Relaxed structures from a DFT study of these cases:
- a top Zr atom (originally bonded to 6 F) carrying 4 hfac (the surface has 4 F fewer) on β-ZrF4(100)
- a top Zr atom (originally bonded to 6 F) carrying 3 hfac (the surface has 3 F fewer) on β-ZrF4(100)
- the reaction Zr(hfac)3* + F* + Hhfac(g) → Zr(hfac)4* + HF(g) at a top Zr atom (originally bonded to 6 F) on β-ZrF4(100)
- the reaction Zr(hfac)4* → Zr vacancy + Zr(hfac)4(g) at a top Zr atom (originally bonded to 6 F) on β-ZrF4(100)
- the reaction Zr* + 4 F* → Zr vacancy + ZrF4(g) at a top Zr atom (originally bonded to 6 F) on β-ZrF4(100)
- the reaction Zr* + 4 F* + 4 Hhfac(g) → Zr vacancy + Zr(hfac)4(g) + 4 HF(g) at a top Zr atom (originally bonded to 6 F) on β-ZrF4(100)
- the etch reaction ZrF4(s) + 4 Hhfac(g) → Zr(hfac)4(g) + 4 HF(g) of bulk ZrF4 (C2/c)

They can include metastable forms and reference structures, such as a clean host or a free molecule. Learned potentials proposed many of the starting structures, and made any amorphous part.

A slab (C20F148H4O8Zr32), relaxed in r2SCAN+rVV10 with the first 54 atoms held:
212
Lattice="12.5928 0 0 3.1541 12.1914 0 0 0 32.5" pbc="T T F"
F 8.293 0.229 6.013
F 3.203 1.425 6
F 3.574 6.325 6.014
F 11.076 7.521 6
F 10.513 4.226 6.604
F 6.764 6.041 6.618
F 5.794 10.322 6.604
F 14.638 12.137 6.617
F 1.495 4.386 6.896
F 9.369 10.482 6.896
F 5.878 0.895 7.079
F 13.751 6.991 7.079
F 4.005 3.724 7.285
F 11.879 9.819 7.285
Zr 4.113 1.719 7.613
Zr 2.83 5.574 7.57
Zr 11.987 7.815 7.613
Zr 10.704 11.67 7.57
F 10.845 2.102 8.087
F 6.126 8.197 8.088
F 8.74 5.354 8.188
F 4.021 11.45 8.188
F 11.486 5.972 8.32
F 6.767 12.068 8.32
F 4.787 5.819 8.4
F 12.66 11.915 8.4
Zr 11.532 0.152 8.48
Zr 10.416 4.125 8.471
Zr 6.812 6.248 8.48
Zr 5.697 10.221 8.471
F 7.436 0.999 9.049
F 2.662 2.151 9
F 2.717 7.094 9.049
F 10.536 8.247 9.001
F 0.376 1.393 9.327
F 5.309 2.244 9.284
F 8.855 3.015 9.265
F 12.305 3.808 9.312
F 6.688 4.335 9.289
F 8.249 7.488 9.327
F 13.182 8.34 9.285
F 4.135 9.111 9.265
F 7.586 9.904 9.312
F 14.561 10.431 9.289
F 2.225 4.56 9.396
F 10.1 10.656 9.396
F 10.72 0.757 10.428
Zr 7.088 2.545 10.386
Zr 1.327 2.974 10.4
F 10.132 5.055 10.414
F 6.001 6.853 10.428
Zr 2.369 8.641 10.386
Zr 9.201 9.069 10.4
F 5.413 11.15 10.414
F 14.086 7.038 11.407
F 9.713 7.282 11.439
F 6.232 0.972 11.489
F 1.828 1.197 11.491
F 8.651 1.633 11.472
F 3.107 3.343 11.477
F 5.622 3.489 11.539
F 8.034 4.034 11.468
F 3.909 7.745 11.5
F 10.94 9.435 11.512
F 13.477 9.577 11.528
F 3.296 10.17 11.451
F 8.651 10.768 11.532
F 12.288 2.453 11.585
F 13.416 4.63 11.55
F 7.578 8.553 11.559
Zr 9.387 5.382 12.34
F 7.5 6.179 12.347
F 5.585 9.586 12.325
Zr 4.654 11.473 12.348
F 12.207 0.105 12.4
Zr 10.597 1.458 12.366
F 10.295 3.473 12.388
Zr 5.881 7.567 12.382
F 12.956 11.78 12.733
F 5.095 5.685 12.77
F 11.403 5.661 12.753
F 6.64 11.781 12.834
Zr 13.418 6.036 13.138
F 12.437 7.877 13.06
F 10.572 11.263 13.12
F 4.626 1.781 13.178
Zr 4.32 3.816 13.152
F 2.687 5.173 13.159
Zr 12.175 9.913 13.164
Zr 8.674 12.061 13.176
F 9.426 6.747 13.94
F 2.166 7.405 13.941
F 9.253 1.766 13.952
F 2.641 2.809 13.957
F 6.261 3.591 14.042
F 13.032 4.059 14.027
F 8.642 4.322 14.031
F 4.625 7.932 14.008
F 7.135 7.947 14.019
F 14.024 9.744 14.031
F 8.442 10.134 14.026
F 3.95 10.403 13.987
F 1.424 0.632 14.073
F 6.873 1.152 14.117
F 11.778 1.857 14.151
F 10.635 8.953 14.186
F 4.743 0.158 15.13
Zr 0.991 2.388 15.054
F 4.168 4.499 15.083
F 12.734 6.316 15.061
Zr 8.855 8.338 15.148
Zr 7.827 2.713 15.155
Zr 3.061 8.9 15.208
F 12.048 10.832 15.17
F 9.676 3.109 16.074
F 1.843 3.966 16.158
F 8.039 6.747 16.203
F 3.465 7.002 16.175
F 10.461 7.45 16.249
F 7.345 9.151 16.25
F 15.2 10.445 16.237
F 8.292 0.934 16.294
F 2.445 1.478 16.264
F 6.04 2.173 16.261
F 13.89 8.298 16.253
F 9.66 9.886 16.343
F 4.765 9.19 16.394
F 7.462 4.2 16.497
F 12.332 2.518 16.676
Zr 4.413 1.119 17.02
Zr 3.378 5.141 17.045
F 11.535 5.213 17.019
Zr 12.356 7.171 17.048
Zr 11.122 11.186 16.982
F 5.409 5.54 17.061
F 6.462 11.501 17.158
F 4.031 3.148 17.339
F 11.898 9.275 17.331
F 9.309 12.092 17.403
F 14.072 6.042 17.451
Zr 10.78 3.433 17.881
Zr 6.155 9.603 17.938
Zr 7.334 5.747 17.998
F 6.195 7.583 18.231
F 9.135 4.506 18.336
F 10.228 1.697 18.398
F 11.904 11.559 18.625
F 4.279 1 18.884
F 3.545 5.383 18.894
F 8.542 6.924 18.895
F 12.058 7.115 18.894
F 7.762 9.888 18.913
F 1.945 2.951 19.047
F 14.747 11.279 19.053
F 4.798 10.062 19.178
F 11.859 3.767 19.393
F 6.595 4.685 19.363
H 12.681 1.331 19.755
F 10.296 9.644 20.228
F 9.648 11.713 20.269
C 0.734 0.813 20.447
C 2.276 2.796 20.362
C 14.822 11.125 20.387
F 3.558 3.083 20.505
F 14.744 9.828 20.661
C 1.939 1.375 20.843
F 13.764 11.742 20.933
C 3.525 11.75 20.935
F 5.508 6.901 20.965
C 9.77 10.607 21.006
F 1.561 3.688 21.058
H 8.785 8.096 21.381
O 2.793 0.859 21.608
C 8.412 10.201 21.599
C 8.092 8.852 21.716
F 7.381 6.206 21.814
O 4.135 11.079 21.799
O 7.689 11.176 21.928
C 6.355 7.041 22.002
F 10.635 10.853 21.997
C 6.801 8.507 22.093
O 5.881 9.291 22.45
F 11.91 2.499 23.052
F 5.71 6.672 23.112
Zr 5.864 11.41 23.076
F 5.922 2.588 23.403
O 1.273 0.733 23.799
O 3.947 0.736 24.007
C 1.395 1.965 24.023
C 3.79 1.974 24.18
C 2.586 2.67 24.168
C 12.646 2.702 24.153
H 2.571 3.733 24.344
F 12.804 4.02 24.31
C 5.101 2.726 24.448
O 4.522 10.44 24.466
O 7.208 10.396 24.507
F 4.902 4.036 24.652
F 2.554 8.522 24.653
F 8.781 7.92 24.869
F 11.965 2.232 25.203
C 4.636 9.447 25.233
C 7.036 9.427 25.289
F 5.707 2.224 25.53
C 3.289 8.886 25.708
C 5.819 8.87 25.675
C 8.335 8.786 25.801
F 9.279 9.698 26.006
H 5.796 8.032 26.351
F 2.616 9.818 26.39
F 3.438 7.815 26.501
F 8.149 8.103 26.937

A slab (C20F148H4O8Zr32), relaxed in r2SCAN+rVV10 with the first 54 atoms held:
212
Lattice="12.5928 0 0 3.1541 12.1914 0 0 0 32.5" pbc="T T F"
F 8.293 0.229 6.013
F 3.203 1.425 6
F 3.574 6.325 6.014
F 11.076 7.521 6
F 10.513 4.226 6.604
F 6.764 6.041 6.618
F 5.794 10.322 6.604
F 14.638 12.137 6.617
F 1.495 4.386 6.896
F 9.369 10.482 6.896
F 5.878 0.895 7.079
F 13.751 6.991 7.079
F 4.005 3.724 7.285
F 11.879 9.819 7.285
Zr 4.113 1.719 7.613
Zr 2.83 5.574 7.57
Zr 11.987 7.815 7.613
Zr 10.704 11.67 7.57
F 10.845 2.102 8.087
F 6.126 8.197 8.088
F 8.74 5.354 8.188
F 4.021 11.45 8.188
F 11.486 5.972 8.32
F 6.767 12.068 8.32
F 4.787 5.819 8.4
F 12.66 11.915 8.4
Zr 11.532 0.152 8.48
Zr 10.416 4.125 8.471
Zr 6.812 6.248 8.48
Zr 5.697 10.221 8.471
F 7.436 0.999 9.049
F 2.662 2.151 9
F 2.717 7.094 9.049
F 10.536 8.247 9.001
F 0.376 1.393 9.327
F 5.309 2.244 9.284
F 8.855 3.015 9.265
F 12.305 3.808 9.312
F 6.688 4.335 9.289
F 8.249 7.488 9.327
F 13.182 8.34 9.285
F 4.135 9.111 9.265
F 7.586 9.904 9.312
F 14.561 10.431 9.289
F 2.225 4.56 9.396
F 10.1 10.656 9.396
F 10.72 0.757 10.428
Zr 7.088 2.545 10.386
Zr 1.327 2.974 10.4
F 10.132 5.055 10.414
F 6.001 6.853 10.428
Zr 2.369 8.641 10.386
Zr 9.201 9.069 10.4
F 5.413 11.15 10.414
F 14.045 7.035 11.379
F 3.304 10.16 11.444
F 6.255 0.962 11.485
F 1.847 1.203 11.484
F 8.65 1.642 11.487
F 3.088 3.373 11.497
F 5.61 3.5 11.505
F 8.028 4.046 11.467
F 13.413 4.649 11.533
F 9.7 7.277 11.47
F 3.904 7.725 11.477
F 10.956 9.425 11.492
F 8.646 10.749 11.55
F 12.303 2.448 11.585
F 7.583 8.544 11.574
F 13.486 9.556 11.571
F 5.584 9.579 12.314
Zr 4.657 11.481 12.331
F 12.21 0.098 12.366
Zr 10.593 1.451 12.365
F 10.308 3.462 12.353
Zr 9.384 5.367 12.36
F 7.491 6.174 12.394
Zr 5.886 7.562 12.375
F 12.947 11.78 12.745
F 5.09 5.673 12.764
F 11.392 5.672 12.786
F 6.635 11.769 12.817
F 4.621 1.773 13.085
Zr 13.424 6.039 13.114
F 12.419 7.883 13.14
F 10.568 11.277 13.077
Zr 4.339 3.804 13.15
F 2.686 5.175 13.232
Zr 12.142 9.921 13.187
Zr 8.664 12.067 13.181
F 2.161 7.486 13.808
F 13.028 4.035 13.945
F 4.613 7.907 13.943
F 9.26 1.749 13.996
F 2.681 2.789 13.991
F 6.289 3.52 13.978
F 8.714 4.248 14.029
F 9.365 6.693 14.012
F 3.937 10.412 13.955
F 1.423 0.639 14.067
F 11.77 1.829 14.109
F 7.129 7.972 14.076
F 10.517 8.94 14.075
F 13.982 9.823 14.08
F 8.419 10.214 14.121
F 6.841 1.099 14.192
Zr 0.971 2.411 15.023
F 4.6 0.284 15.086
F 4.225 4.43 15.11
F 12.848 6.252 15.083
Zr 3.058 8.9 15.13
Zr 7.832 2.675 15.2
Zr 8.852 8.338 15.178
F 11.903 10.776 15.235
F 3.417 6.955 16.016
F 1.826 4.038 16.099
F 7.439 4.331 16.238
F 10.588 7.43 16.16
F 13.914 8.305 16.172
F 4.843 9.068 16.182
F 2.343 1.524 16.34
F 5.997 2.236 16.288
F 9.604 2.995 16.318
F 7.403 9.257 16.331
F 2.705 10.399 16.267
F 8.221 0.879 16.374
F 9.749 9.79 16.367
F 12.208 2.661 16.502
F 8.143 6.875 16.467
F 5.398 5.678 16.934
Zr 4.376 1.15 16.987
Zr 3.388 5.162 17
Zr 12.421 7.187 17.016
F 11.671 5.169 17.095
F 6.417 11.534 17.117
Zr 11.112 11.137 17.16
F 9.226 12.069 17.262
F 3.927 3.159 17.406
F 12.055 9.282 17.365
F 14.162 6.139 17.487
Zr 6.005 9.627 17.838
Zr 10.816 3.54 18.017
F 9.163 4.842 18.042
Zr 7.207 5.622 18.009
F 6.268 7.654 18.223
F 12.438 11.816 18.481
F 6.492 3.975 18.641
F 4.329 10.077 18.618
F 3.733 5.506 18.827
F 4.334 0.964 18.868
F 9.634 2.075 18.869
O 12.234 2.234 18.921
F 1.5 4.039 18.857
F 12.05 7.1 18.852
F 9.095 8.152 19.018
O 10.322 10.431 18.979
F 7.14 10.136 19.289
C 0.676 1.975 19.586
F 11.042 4.395 19.697
F 7.611 6.123 19.786
O 14.575 12.058 19.838
C 1.552 3.188 19.91
C 9.634 10.216 20.003
C 1.009 0.735 20.106
F 2.818 2.884 20.148
O 7.453 0.697 20.165
C 9.304 8.73 20.216
C 3.167 11.962 20.247
Zr 9.545 0.712 20.53
H 1.976 0.589 20.565
F 2.864 9.653 20.739
C 6.431 0.301 20.81
F 5.549 2.49 20.803
F 10.372 8.144 20.772
C 9.178 11.175 20.909
F 1.054 3.832 20.968
F 13.161 8.194 20.979
F 8.264 8.523 21.009
O 12.636 10.786 21.106
O 8.853 2.777 21.154
C 3.46 10.759 21.162
F 4.766 10.526 21.313
C 5.621 1.395 21.537
H 8.379 10.903 21.582
F 4.378 0.97 21.819
O 11.098 1.452 21.755
F 7.073 4.569 21.873
C 9.181 3.497 22.115
C 12.993 8.668 22.197
C 12.599 10.161 22.203
F 8.804 5.827 22.271
F 2.955 11.051 22.385
C 8.226 4.643 22.507
O 8.755 0.655 22.561
F 6.207 1.71 22.709
C 11.195 2.326 22.685
F 12.059 7.938 22.83
C 10.326 3.355 22.922
F 14.137 8.519 22.888
F 0.877 1.717 23
C 12.257 10.69 23.441
C 11.885 12.021 23.512
C 12.357 2.074 23.646
H 10.501 4.044 23.733
F 7.986 4.569 23.833
H 12.242 10.063 24.319
F 12.632 3.14 24.401
F 12.015 1.06 24.465
C 8.184 0.37 24.843
F 8.265 1.696 24.901
F 6.896 0.016 24.978
F 12.015 12.047 25.879

A molecule (C20F24H4O8Zr), relaxed in r2SCAN+rVV10:
57
C20F24H4O8Zr
Zr 0.018 0.003 -0.045
O -0.336 -0.857 -2.041
C 0.269 -1.732 -2.708
C -0.348 -1.967 -4.094
F -1.626 -2.339 -3.973
F -0.311 -0.827 -4.799
F 0.296 -2.908 -4.793
C 1.397 -2.455 -2.329
C 1.981 -2.252 -1.085
C 3.229 -3.055 -0.695
F 4.243 -2.222 -0.434
F 3.619 -3.895 -1.662
F 2.984 -3.773 0.406
O 1.604 -1.457 -0.184
H 1.822 -3.176 -3.007
O -1.714 0.567 1.182
C -2.529 -0.081 1.887
C -3.375 0.803 2.815
F -4.305 0.107 3.476
F -2.569 1.382 3.721
F -3.982 1.766 2.122
C -2.706 -1.461 1.902
C -1.971 -2.249 1.025
C -2.213 -3.763 0.967
F -1.08 -4.412 1.257
F -2.595 -4.118 -0.265
F -3.155 -4.161 1.829
O -1.092 -1.854 0.213
H -3.441 -1.909 2.549
O 0.696 1.852 0.885
C 0.845 2.236 2.076
C 1.061 3.75 2.203
F 2.139 4.118 1.501
F 0.001 4.4 1.712
F 1.237 4.135 3.472
C 0.843 1.438 3.213
C 0.721 0.059 3.075
C 0.777 -0.838 4.319
F 1.04 -0.148 5.435
F -0.413 -1.443 4.478
F 1.708 -1.781 4.177
O 0.554 -0.579 2.004
H 0.987 1.877 4.186
O 1.57 0.88 -1.338
C 1.532 1.756 -2.238
C 2.893 1.993 -2.907
F 3.308 0.856 -3.487
F 3.801 2.349 -1.994
F 2.848 2.944 -3.845
C 0.421 2.475 -2.671
C -0.824 2.269 -2.09
C -2.033 3.074 -2.587
F -2.982 2.242 -3.03
F -1.715 3.911 -3.582
F -2.544 3.795 -1.584
O -1.112 1.471 -1.159
H 0.528 3.199 -3.461
